Relaxed structures from a DFT study of NMe3 adsorbed on bare C54-TiSi2(001)

They can include metastable forms and reference structures, such as a clean host or a free molecule. Learned potentials proposed many of the starting structures, and made any amorphous part.

A slab (C3H9NSi64Ti32), relaxed in r2SCAN+rVV10 with the first 48 atoms held:
109
Lattice="12.5473 0 0 -1.763 12.492 0 0 0 27" pbc="T T F"
Si 4.962 0.254 5
Ti 2.242 0.781 5
Si 12.07 1.307 5
Si 9.447 1.816 5
Ti 6.727 2.342 5
Si 4.008 2.869 5
Si 1.384 3.377 5
Ti 11.212 3.904 5
Si 8.493 4.43 5
Si 5.869 4.939 5
Ti 3.15 5.465 5
Si 0.43 5.992 5
Si 10.354 6.5 5
Ti 7.635 7.027 5
Si 4.915 7.553 5
Si 2.292 8.062 5
Ti -0.428 8.588 5
Si 9.4 9.115 5
Si 6.776 9.623 5
Ti 4.057 10.15 5
Si 1.337 10.676 5
Si -1.286 11.184 5
Ti 8.542 11.711 5
Si 5.822 12.238 5
Ti 0 0 7.127
Si 9.828 0.527 7.127
Si 7.204 1.035 7.127
Ti 4.485 1.562 7.127
Si 1.765 2.088 7.127
Si 11.689 2.596 7.127
Ti 8.97 3.123 7.127
Si 6.25 3.65 7.127
Si 3.627 4.158 7.127
Ti 0.907 4.684 7.127
Si 10.735 5.211 7.127
Si 8.112 5.719 7.127
Ti 5.392 6.246 7.127
Si 2.673 6.773 7.127
Si 0.049 7.281 7.127
Ti 9.877 7.808 7.127
Si 7.157 8.334 7.127
Si 4.534 8.842 7.127
Ti 1.815 9.369 7.127
Si -0.905 9.896 7.127
Si 9.019 10.404 7.127
Ti 6.299 10.931 7.127
Si 3.58 11.457 7.127
Si 0.956 11.965 7.127
Ti 6.277 0.002 9.248
Ti 2.702 3.124 9.242
Ti -0.876 6.244 9.242
Ti 8.084 9.367 9.248
Si 9.892 11.412 9.246
Si 3.529 0.579 9.283
Si 0.899 1.098 9.297
Ti 10.749 1.562 9.346
Si 8.063 2.056 9.259
Si 5.429 2.542 9.284
Si -0.023 3.669 9.34
Si 9.888 4.19 9.257
Si 4.484 5.183 9.258
Si 1.852 5.665 9.294
Si 8.934 6.825 9.288
Si 6.3 7.319 9.261
Ti 3.602 7.808 9.348
Si 0.904 8.305 9.262
Si 10.822 8.786 9.288
Si 5.351 9.947 9.29
Si 2.723 10.44 9.262
Ti 0.023 10.935 9.339
Si 7.241 11.913 9.287
Ti 7.181 4.684 9.351
Si 9.471 12.489 11.347
Ti 8.582 0.725 11.374
Si 3.184 1.923 11.421
Si 10.229 3.087 11.374
Si 7.71 3.159 11.4
Ti 5.049 3.869 11.376
Ti 9.343 5.515 11.384
Si 6.655 6.215 11.395
Si 4.138 6.287 11.395
Ti 1.444 6.987 11.386
Ti 5.757 8.64 11.388
Si 3.07 9.331 11.395
Si 0.555 9.429 11.394
Ti 10.416 10.096 11.386
Ti 2.169 11.757 11.388
Si -0.534 12.41 11.389
Si 5.839 1.18 11.473
Si 2.291 4.318 11.458
Si -0.456 5.08 11.45
Si 11.245 7.441 11.456
Si 8.512 8.178 11.465
Si 7.678 10.526 11.489
Si 4.896 11.314 11.474
Ti 0.403 2.391 11.589
N 0.269 2.329 13.988
H 11.726 0.524 14.113
H 10.732 1.995 14.077
H 1.581 0.688 14.204
H 11.796 4.168 14.199
H 2.357 2.28 14.281
H 1.015 4.282 14.266
C 11.651 1.553 14.463
C 1.477 1.708 14.572
C 0.155 3.686 14.565
H 11.62 1.56 15.561
H 1.393 1.693 15.667
H 0.114 3.621 15.66

A slab (C3H9NSi64Ti32), relaxed in r2SCAN+rVV10 with the first 48 atoms held:
109
Lattice="12.5473 0 0 -1.763 12.492 0 0 0 27" pbc="T T F"
Si 4.962 0.254 5
Ti 2.242 0.781 5
Si 12.07 1.307 5
Si 9.447 1.816 5
Ti 6.727 2.342 5
Si 4.008 2.869 5
Si 1.384 3.377 5
Ti 11.212 3.904 5
Si 8.493 4.43 5
Si 5.869 4.939 5
Ti 3.15 5.465 5
Si 0.43 5.992 5
Si 10.354 6.5 5
Ti 7.635 7.027 5
Si 4.915 7.553 5
Si 2.292 8.062 5
Ti -0.428 8.588 5
Si 9.4 9.115 5
Si 6.776 9.623 5
Ti 4.057 10.15 5
Si 1.337 10.676 5
Si -1.286 11.184 5
Ti 8.542 11.711 5
Si 5.822 12.238 5
Ti 0 0 7.127
Si 9.828 0.527 7.127
Si 7.204 1.035 7.127
Ti 4.485 1.562 7.127
Si 1.765 2.088 7.127
Si 11.689 2.596 7.127
Ti 8.97 3.123 7.127
Si 6.25 3.65 7.127
Si 3.627 4.158 7.127
Ti 0.907 4.684 7.127
Si 10.735 5.211 7.127
Si 8.112 5.719 7.127
Ti 5.392 6.246 7.127
Si 2.673 6.773 7.127
Si 0.049 7.281 7.127
Ti 9.877 7.808 7.127
Si 7.157 8.334 7.127
Si 4.534 8.842 7.127
Ti 1.815 9.369 7.127
Si -0.905 9.896 7.127
Si 9.019 10.404 7.127
Ti 6.299 10.931 7.127
Si 3.58 11.457 7.127
Si 0.956 11.965 7.127
Ti 6.277 0.001 9.248
Ti 2.703 3.124 9.242
Ti -0.875 6.243 9.244
Ti 8.086 9.367 9.248
Si 3.531 0.58 9.287
Si 0.897 1.101 9.292
Ti 10.749 1.561 9.348
Si 8.063 2.056 9.26
Si 5.431 2.543 9.285
Si -0.022 3.67 9.34
Si 9.888 4.192 9.253
Si 4.486 5.181 9.258
Si 1.852 5.665 9.291
Si 8.934 6.825 9.289
Si 6.301 7.318 9.261
Ti 3.603 7.807 9.348
Si 0.905 8.304 9.263
Si 10.822 8.786 9.289
Si 5.352 9.948 9.29
Si 2.724 10.44 9.261
Ti 0.024 10.934 9.338
Si 9.89 11.415 9.25
Si 7.242 11.912 9.287
Ti 7.182 4.684 9.35
Si 11.248 0.005 11.359
Ti 8.587 0.727 11.373
Si 3.174 1.933 11.432
Si 10.226 3.089 11.364
Si 7.707 3.158 11.403
Ti 5.047 3.868 11.377
Si 2.292 4.323 11.449
Ti 9.343 5.514 11.385
Si 6.657 6.213 11.394
Si 4.141 6.288 11.396
Ti 1.445 6.985 11.385
Ti 5.757 8.639 11.388
Si 3.068 9.329 11.394
Si 0.555 9.428 11.396
Ti 10.417 10.097 11.386
Ti 2.173 11.757 11.389
Si -0.522 12.418 11.378
Si 5.842 1.178 11.472
Si -0.457 5.076 11.454
Si 11.245 7.442 11.456
Si 8.509 8.183 11.468
Si 7.675 10.532 11.483
Si 4.903 11.312 11.472
Ti 0.404 2.393 11.589
N 0.275 2.345 13.992
H 11.415 0.771 14.093
H 10.714 2.401 14.112
H 1.266 0.491 14.203
H -0.389 4.341 14.214
H 2.322 1.914 14.26
H 1.367 4.123 14.293
C 11.54 1.786 14.47
C 1.356 1.515 14.565
C 0.408 3.695 14.581
H 11.525 1.768 15.568
H 1.286 1.52 15.661
H 0.349 3.629 15.675

A slab (C3H9NSi64Ti32), relaxed in r2SCAN+rVV10 with the first 48 atoms held:
109
Lattice="12.5473 0 0 -1.763 12.492 0 0 0 27" pbc="T T F"
Si 4.962 0.254 5
Ti 2.242 0.781 5
Si 12.07 1.307 5
Si 9.447 1.816 5
Ti 6.727 2.342 5
Si 4.008 2.869 5
Si 1.384 3.377 5
Ti 11.212 3.904 5
Si 8.493 4.43 5
Si 5.869 4.939 5
Ti 3.15 5.465 5
Si 0.43 5.992 5
Si 10.354 6.5 5
Ti 7.635 7.027 5
Si 4.915 7.553 5
Si 2.292 8.062 5
Ti -0.428 8.588 5
Si 9.4 9.115 5
Si 6.776 9.623 5
Ti 4.057 10.15 5
Si 1.337 10.676 5
Si -1.286 11.184 5
Ti 8.542 11.711 5
Si 5.822 12.238 5
Ti 0 0 7.127
Si 9.828 0.527 7.127
Si 7.204 1.035 7.127
Ti 4.485 1.562 7.127
Si 1.765 2.088 7.127
Si 11.689 2.596 7.127
Ti 8.97 3.123 7.127
Si 6.25 3.65 7.127
Si 3.627 4.158 7.127
Ti 0.907 4.684 7.127
Si 10.735 5.211 7.127
Si 8.112 5.719 7.127
Ti 5.392 6.246 7.127
Si 2.673 6.773 7.127
Si 0.049 7.281 7.127
Ti 9.877 7.808 7.127
Si 7.157 8.334 7.127
Si 4.534 8.842 7.127
Ti 1.815 9.369 7.127
Si -0.905 9.896 7.127
Si 9.019 10.404 7.127
Ti 6.299 10.931 7.127
Si 3.58 11.457 7.127
Si 0.956 11.965 7.127
Ti 6.277 -0.001 9.249
Ti 2.696 3.126 9.248
Ti 11.664 6.248 9.245
Si 6.289 7.324 9.248
Ti 8.091 9.368 9.246
Si 3.54 0.581 9.295
Si 0.906 1.07 9.259
Ti 10.756 1.563 9.347
Si 8.065 2.062 9.271
Si 5.429 2.544 9.288
Si -0.04 3.706 9.289
Si 9.885 4.189 9.267
Si 4.485 5.179 9.264
Si 1.849 5.667 9.289
Si 8.935 6.825 9.29
Ti 3.6 7.809 9.345
Si 0.905 8.306 9.262
Si 10.824 8.793 9.293
Si 5.354 9.949 9.288
Si 2.72 10.447 9.264
Ti 0.026 10.932 9.342
Si 9.88 11.418 9.262
Si 7.251 11.905 9.277
Ti 7.187 4.666 9.403
Si 11.312 0.049 11.391
Ti 8.635 0.714 11.364
Ti 0.348 2.385 11.386
Si 10.177 3.057 11.396
Ti 4.977 3.839 11.375
Ti 9.359 5.525 11.377
Si 6.637 6.247 11.356
Si 4.114 6.285 11.401
Ti 1.45 6.989 11.388
Ti 5.743 8.636 11.387
Si 3.071 9.33 11.391
Si 0.562 9.423 11.395
Ti 10.425 10.107 11.393
Ti 2.198 11.773 11.395
Si -0.488 12.457 11.39
Si 5.916 1.185 11.471
Si 3.068 1.947 11.477
Si 7.682 3.098 11.52
Si 2.237 4.315 11.46
Si -0.461 5.053 11.46
Si 11.272 7.425 11.471
Si 8.509 8.194 11.477
Si 7.664 10.534 11.471
Si 4.948 11.315 11.471
H 5.784 4.675 13.625
H 7.993 5.544 13.706
N 7.517 3.5 13.841
H 5.502 2.902 13.851
H 9.394 4.432 13.931
C 6.109 3.764 14.15
H 7.35 1.447 14.219
H 9.012 2.094 14.245
C 8.356 4.641 14.213
C 7.974 2.289 14.526
H 5.952 3.936 15.222
H 8.325 4.828 15.294
H 7.916 2.408 15.616

A slab (C3H9NSi64Ti32), relaxed in rev-vdW-DF2 with the first 48 atoms held:
109
Lattice="12.6175 0 0 -1.7729 12.5619 0 0 0 27.1512" pbc="T T F"
Si 4.99 0.255 5.028
Ti 2.255 0.785 5.028
Si 12.138 1.314 5.028
Si 9.5 1.826 5.028
Ti 6.765 2.355 5.028
Si 4.03 2.885 5.028
Si 1.392 3.396 5.028
Ti 11.275 3.926 5.028
Si 8.541 4.455 5.028
Si 5.902 4.967 5.028
Ti 3.168 5.496 5.028
Si 0.432 6.026 5.028
Si 10.412 6.536 5.028
Ti 7.678 7.066 5.028
Si 4.942 7.595 5.028
Si 2.305 8.107 5.028
Ti -0.43 8.636 5.028
Si 9.453 9.166 5.028
Si 6.814 9.677 5.028
Ti 4.08 10.207 5.028
Si 1.344 10.736 5.028
Si -1.293 11.247 5.028
Ti 8.59 11.777 5.028
Si 5.855 12.306 5.028
Ti 0 0 7.167
Si 9.883 0.53 7.167
Si 7.244 1.041 7.167
Ti 4.51 1.571 7.167
Si 1.775 2.1 7.167
Si 11.755 2.611 7.167
Ti 9.02 3.141 7.167
Si 6.285 3.67 7.167
Si 3.647 4.181 7.167
Ti 0.912 4.71 7.167
Si 10.795 5.24 7.167
Si 8.157 5.751 7.167
Ti 5.422 6.281 7.167
Si 2.688 6.811 7.167
Si 0.049 7.322 7.167
Ti 9.932 7.852 7.167
Si 7.197 8.381 7.167
Si 4.559 8.892 7.167
Ti 1.825 9.421 7.167
Si -0.91 9.951 7.167
Si 9.069 10.462 7.167
Ti 6.334 10.992 7.167
Si 3.6 11.521 7.167
Si 0.961 12.032 7.167
Ti 6.313 0.001 9.3
Si 3.557 0.576 9.332
Si 8.111 2.075 9.311
Si 5.454 2.559 9.333
Ti 2.718 3.141 9.295
Si 9.938 4.209 9.309
Si 4.513 5.218 9.31
Si 1.853 5.701 9.342
Ti -0.882 6.28 9.294
Si 8.989 6.861 9.337
Si 6.332 7.353 9.314
Si 0.912 8.359 9.315
Si 10.875 8.84 9.338
Ti 8.13 9.421 9.3
Si 5.388 9.999 9.34
Si 2.735 10.491 9.314
Si 9.95 11.483 9.3
Si 7.274 11.982 9.336
Si 0.9 1.098 9.351
Ti 10.809 1.572 9.39
Si -0.016 3.688 9.392
Ti 7.221 4.711 9.395
Ti 3.622 7.851 9.392
Ti 0.023 10.996 9.381
Si 11.299 0.021 11.415
Ti 8.627 0.741 11.427
Si 10.292 3.088 11.438
Ti 5.063 3.893 11.429
Ti 9.402 5.541 11.438
Ti 1.44 7.034 11.439
Ti 5.795 8.678 11.443
Ti 10.465 10.161 11.44
Ti 2.197 11.815 11.443
Si 5.865 1.195 11.536
Si 3.209 1.917 11.484
Si 7.745 3.198 11.466
Si 2.283 4.358 11.513
Si -0.451 5.102 11.514
Si 6.698 6.228 11.461
Si 4.15 6.338 11.462
Si 11.292 7.493 11.52
Si 8.573 8.218 11.529
Si 3.092 9.358 11.461
Si 0.548 9.505 11.461
Si 7.693 10.601 11.546
Si 4.951 11.367 11.535
Si -0.517 12.462 11.453
Ti 0.414 2.398 11.643
N 0.296 2.342 14.054
H 11.699 0.604 14.167
H 10.801 2.15 14.152
H 1.502 0.606 14.257
H 2.392 2.152 14.322
H 1.182 4.248 14.329
H -0.601 4.257 14.259
C 11.698 1.64 14.531
C 1.471 1.639 14.627
C 0.275 3.709 14.63
H 11.673 1.635 15.638
H 1.4 1.63 15.732
H 0.229 3.65 15.734

A slab (C3H9NSi64Ti32), relaxed in vdW-DF2 with the first 48 atoms held:
109
Lattice="12.8861 0 0 -1.8106 12.8293 0 0 0 27.729" pbc="T T F"
Si 5.096 0.261 5.135
Ti 2.303 0.802 5.135
Si 12.396 1.342 5.135
Si 9.702 1.865 5.135
Ti 6.909 2.405 5.135
Si 4.116 2.946 5.135
Si 1.421 3.468 5.135
Ti 11.515 4.009 5.135
Si 8.722 4.55 5.135
Si 6.028 5.072 5.135
Ti 3.235 5.613 5.135
Si 0.442 6.154 5.135
Si 10.634 6.676 5.135
Ti 7.841 7.217 5.135
Si 5.048 7.757 5.135
Si 2.354 8.28 5.135
Ti -0.44 8.82 5.135
Si 9.654 9.361 5.135
Si 6.959 9.883 5.135
Ti 4.166 10.424 5.135
Si 1.373 10.964 5.135
Si -1.321 11.486 5.135
Ti 8.773 12.027 5.135
Si 5.979 12.568 5.135
Ti 0 0 7.319
Si 10.093 0.541 7.319
Si 7.399 1.063 7.319
Ti 4.606 1.604 7.319
Si 1.813 2.144 7.319
Si 12.005 2.666 7.319
Ti 9.212 3.207 7.319
Si 6.419 3.749 7.319
Si 3.725 4.27 7.319
Ti 0.931 4.811 7.319
Si 11.025 5.352 7.319
Si 8.331 5.873 7.319
Ti 5.538 6.415 7.319
Si 2.745 6.956 7.319
Si 0.05 7.478 7.319
Ti 10.144 8.019 7.319
Si 7.35 8.559 7.319
Si 4.656 9.081 7.319
Ti 1.864 9.622 7.319
Si -0.929 10.163 7.319
Si 9.262 10.685 7.319
Ti 6.469 11.226 7.319
Si 3.677 11.766 7.319
Si 0.982 12.288 7.319
Si 4.683 5.275 9.427
Si 1.787 5.936 9.449
Si 2.75 10.723 9.433
Si 3.603 0.629 9.463
Ti 11.05 1.586 9.519
Si 8.244 2.203 9.501
Si 5.587 2.573 9.484
Si 10.167 4.231 9.465
Ti 11.972 6.404 9.462
Si 9.125 7.001 9.512
Si 6.5 7.434 9.526
Ti 3.724 8.016 9.543
Si 0.947 8.598 9.521
Si 11.172 9.008 9.523
Si 5.66 10.117 9.486
Si 10.303 11.714 9.488
Si 7.292 12.3 9.487
Si 0.892 1.085 9.63
Ti 2.757 3.246 9.578
Ti 7.348 4.828 9.582
Ti 8.341 9.646 9.61
Ti 0.077 11.213 9.577
Ti 4.633 12.801 9.575
Si 0.031 3.823 9.711
Si 8.842 12.139 11.341
Si 3.428 5.964 11.435
Ti 9.641 5.578 11.544
Si 3.997 10.105 11.469
Ti 8.634 0.851 11.604
Si 10.611 3.086 11.592
Ti 5.113 3.91 11.588
Ti 1.183 7.16 11.628
Ti 6.227 8.877 11.635
Ti 10.735 10.302 11.641
Ti 2.282 12.087 11.562
Si 5.768 1.405 11.735
Si 3.247 1.693 11.678
Si 8.069 3.401 11.695
Si 11.46 7.689 11.729
Si -0.698 12.615 11.706
Si -0.625 5.245 11.823
Si 6.043 6.327 11.77
Si 9.014 8.065 11.789
Si 1.287 9.715 11.752
Ti 0.49 2.433 11.907
Si 2.613 3.859 12.423
Si 4.838 12.189 12.512
Si 8.292 10.13 12.643
H 11.998 0.251 14.138
H 10.9 1.644 14.175
N 0.079 2.138 14.351
H 1.508 0.575 14.587
C 11.805 1.216 14.604
H 11.768 3.886 14.583
H 2.139 2.205 14.899
H 0.613 4.133 14.872
C 1.284 1.544 15.029
C -0.221 3.45 15.02
H 11.66 1.077 15.683
H 1.084 1.414 16.101
H -0.382 3.297 16.095

A slab (C3H9NSi64Ti32), relaxed in optB88-vdW with the first 48 atoms held:
109
Lattice="12.6778 0 0 -1.7814 12.6219 0 0 0 27.2808" pbc="T T F"
Si 5.014 0.257 5.052
Ti 2.265 0.789 5.052
Si 12.195 1.321 5.052
Si 9.545 1.835 5.052
Ti 6.797 2.366 5.052
Si 4.05 2.899 5.052
Si 1.398 3.412 5.052
Ti 11.329 3.945 5.052
Si 8.581 4.476 5.052
Si 5.93 4.99 5.052
Ti 3.183 5.522 5.052
Si 0.434 6.054 5.052
Si 10.462 6.568 5.052
Ti 7.714 7.1 5.052
Si 4.966 7.632 5.052
Si 2.316 8.146 5.052
Ti -0.433 8.677 5.052
Si 9.498 9.21 5.052
Si 6.847 9.723 5.052
Ti 4.099 10.256 5.052
Si 1.351 10.787 5.052
Si -1.299 11.3 5.052
Ti 8.631 11.833 5.052
Si 5.883 12.365 5.052
Ti 0 0 7.201
Si 9.93 0.532 7.201
Si 7.279 1.046 7.201
Ti 4.532 1.578 7.201
Si 1.783 2.11 7.201
Si 11.811 2.623 7.201
Ti 9.063 3.156 7.201
Si 6.315 3.688 7.201
Si 3.665 4.201 7.201
Ti 0.916 4.733 7.201
Si 10.847 5.265 7.201
Si 8.196 5.779 7.201
Ti 5.448 6.311 7.201
Si 2.701 6.843 7.201
Si 0.049 7.357 7.201
Ti 9.98 7.889 7.201
Si 7.231 8.421 7.201
Si 4.581 8.934 7.201
Ti 1.834 9.466 7.201
Si -0.914 9.999 7.201
Si 9.113 10.512 7.201
Ti 6.364 11.045 7.201
Si 3.617 11.576 7.201
Si 0.966 12.089 7.201
Ti 6.331 -0.001 9.345
Si 3.569 0.562 9.335
Si 8.124 2.143 9.339
Si 5.463 2.559 9.345
Si 10.023 4.175 9.335
Ti -0.869 6.303 9.31
Si 9.039 6.868 9.343
Si 0.933 8.399 9.348
Si 2.763 10.512 9.33
Si 10.08 11.526 9.342
Si 7.181 12.141 9.325
Si 0.887 1.104 9.426
Ti 10.875 1.571 9.404
Ti 2.731 3.151 9.353
Si 0.006 3.693 9.42
Ti 7.253 4.749 9.395
Si 4.553 5.218 9.352
Si 1.879 5.733 9.365
Si 6.391 7.373 9.382
Ti 3.667 7.861 9.441
Si 10.937 8.858 9.381
Si 5.436 10.062 9.439
Ti 0.023 11.036 9.427
Ti 8.173 9.483 9.475
Si 8.668 11.992 11.23
Ti 5.108 3.821 11.437
Ti 9.563 5.499 11.435
Ti 2.103 11.801 11.42
Ti 8.393 0.853 11.468
Si 3.222 1.753 11.455
Si 10.381 3 11.457
Si 7.864 3.394 11.489
Si 2.255 4.485 11.544
Si -0.423 5.115 11.512
Si 6.777 6.205 11.535
Si 4.186 6.258 11.533
Ti 1.473 7.074 11.458
Ti 5.778 8.668 11.503
Si 3.127 9.429 11.483
Si 0.59 9.524 11.499
Ti 10.543 10.183 11.504
Si -0.738 12.505 11.5
Si 5.687 1.059 11.632
Si 11.464 7.52 11.571
Si 8.955 7.964 11.557
Ti 0.53 2.486 11.7
Si 4.88 11.408 11.675
Si 7.926 9.936 12.263
H 12.074 0.423 13.97
H 10.938 1.792 14.012
N 0.311 2.337 14.047
H 1.782 0.823 14.257
H 11.763 4.055 14.27
C 11.884 1.407 14.408
H 2.393 2.489 14.421
H 0.832 4.354 14.438
C 1.563 1.817 14.659
C 0.022 3.656 14.669
H 11.809 1.319 15.504
H 1.445 1.752 15.753
H -0.066 3.544 15.762

The free adsorbate (C3H9N), relaxed in optB88-vdW:
13
C3H9N
C -0.507 1.289 0.027
N -0.21 -0.074 0.443
C -0.776 -1.037 -0.491
C 1.225 -0.272 0.586
H -1.591 1.43 -0.038
H -0.108 1.997 0.761
H -0.066 1.533 -0.965
H -0.576 -2.056 -0.141
H -0.352 -0.933 -1.514
H -1.861 -0.899 -0.556
H 1.626 0.435 1.321
H 1.77 -0.122 -0.372
H 1.426 -1.29 0.937
